Relaxed surfaces of Ti4N (C2/m)

Miller indices refer to the conventional cell with roughly a = 10.8 Å, b = 3.0 Å, c = 5.1 Å, beta = 118.3°. A slab's termination, or an adsorbate's site, needn't be the most stable one. Unless it was free, the lattice is the bulk crystal's, which may come from another functional.

A (20-1) slab (3 N and 12 Ti atoms), relaxed in r2SCAN:
15
Lattice="2.9785 0 0 1.4893 5.3739 0 0 0 26.3291" pbc="T T F"
Ti 2.979 4.786 7.419
Ti 2.979 1.897 7.766
N 2.979 0.016 8.634
Ti 1.489 3.498 9.515
Ti 1.489 0.666 9.92
Ti 2.979 2.306 11.883
Ti 1.489 4.841 12.274
N 1.489 2.96 13.165
Ti 1.489 1.079 14.055
Ti 2.979 3.614 14.446
Ti 1.489 5.254 16.409
Ti 1.489 2.422 16.814
N 1.489 0.53 17.695
Ti 2.979 4.023 18.564
Ti 2.979 1.134 18.91

A (001) slab (3 N and 12 Ti atoms), relaxed in r2SCAN with the first 5 atoms held:
15
Lattice="2.9785 0 0 1.4893 5.4072 0 0 0 26.2911" pbc="T T F"
Ti 2.979 2.175 11.847
Ti 2.979 5.222 12.227
Ti 1.489 3.494 14.127
N 2.979 4.931 14.285
Ti 2.979 0.961 14.444
Ti 1.489 5.063 7.461
Ti 2.979 2.732 7.774
Ti 1.489 1.017 9.629
N 2.979 2.467 9.796
Ti 1.489 3.906 9.956
Ti 2.979 4.643 16.344
Ti 1.489 2.273 16.704
Ti 2.979 0.628 18.522
N 1.489 2.001 18.883
Ti 2.979 3.366 18.863

A (31-1) slab (6 N and 24 Ti atoms), relaxed in r2SCAN:
30
Lattice="5.5764 0 0 -1.5308 5.7299 0 0 0 26.4427" pbc="T T F"
Ti 2.215 2.222 7.496
N 3.236 3.984 7.457
Ti 1.444 4.985 7.474
Ti -0.541 3.027 7.744
Ti 0.195 0.02 7.816
Ti 3.742 1.015 9.627
Ti 3.014 3.94 9.648
N 5.572 0.012 9.831
Ti 1.025 1.798 10.027
Ti 0.273 4.716 9.96
Ti 4.557 2.785 11.949
Ti 3.808 5.714 11.873
N 0.793 1.765 12.088
Ti 2.614 0.761 12.221
Ti 1.817 3.551 12.293
Ti 0.57 1.732 14.15
Ti -0.227 4.521 14.222
N 1.594 3.518 14.355
Ti 3.406 2.498 14.493
Ti 2.624 5.298 14.57
Ti 1.361 3.484 16.416
Ti 2.113 0.567 16.483
N 2.391 5.27 16.612
Ti 4.949 1.343 16.794
Ti 4.22 4.267 16.816
Ti 2.192 5.262 18.626
Ti 2.927 2.255 18.699
Ti 0.171 3.06 18.946
Ti 0.942 0.297 18.968
N 4.726 1.298 18.986

A (10-1) slab (6 N and 24 Ti atoms), relaxed in r2SCAN with the first 14 atoms held:
30
Lattice="2.9785 0 0 0 9.4831 0 0 0 30.0172" pbc="T T F"
Ti 1.489 6.031 11.625
Ti 0 8.289 12.41
Ti 0 3.608 12.479
N 1.489 4.798 13.3
Ti 0 5.989 14.121
Ti 0 1.308 14.189
Ti 1.489 3.566 14.974
Ti 1.489 8.369 15.043
N 0 0.076 15.864
Ti 1.489 1.266 16.685
Ti 1.489 6.069 16.753
Ti 0 8.327 17.539
Ti 0 3.646 17.607
N 1.489 4.836 18.428
Ti 0 3.614 7.494
N 1.489 4.795 8.058
Ti 0 1.183 9.042
Ti 0 5.805 9.053
Ti 1.489 3.469 9.833
Ti 1.489 8.317 9.994
N 0 0.018 10.714
Ti 1.489 1.198 11.532
Ti 0 6.029 19.235
Ti 0 1.381 19.315
Ti 1.489 3.649 20.128
Ti 1.489 8.423 20.142
N 0 0.124 20.976
Ti 1.489 1.242 21.771
Ti 1.489 6.168 21.782
Ti 0 8.395 22.617

A (100) slab (3 N and 12 Ti atoms), relaxed in r2SCAN:
15
Lattice="2.9785 0 0 0 5.1287 0 0 0 26.6721" pbc="T T F"
Ti 1.489 0.644 7.381
Ti 0 3.381 7.468
N 0 5.083 8.611
Ti 0 1.613 9.807
Ti 1.489 4.251 9.772
Ti 1.489 0.803 12.082
Ti 0 3.291 12.176
N 1.489 2.459 13.336
Ti 0 1.628 14.496
Ti 1.489 4.115 14.59
Ti 1.489 0.668 16.9
Ti 0 3.305 16.865
N 0 4.964 18.061
Ti 0 1.538 19.204
Ti 1.489 4.274 19.291
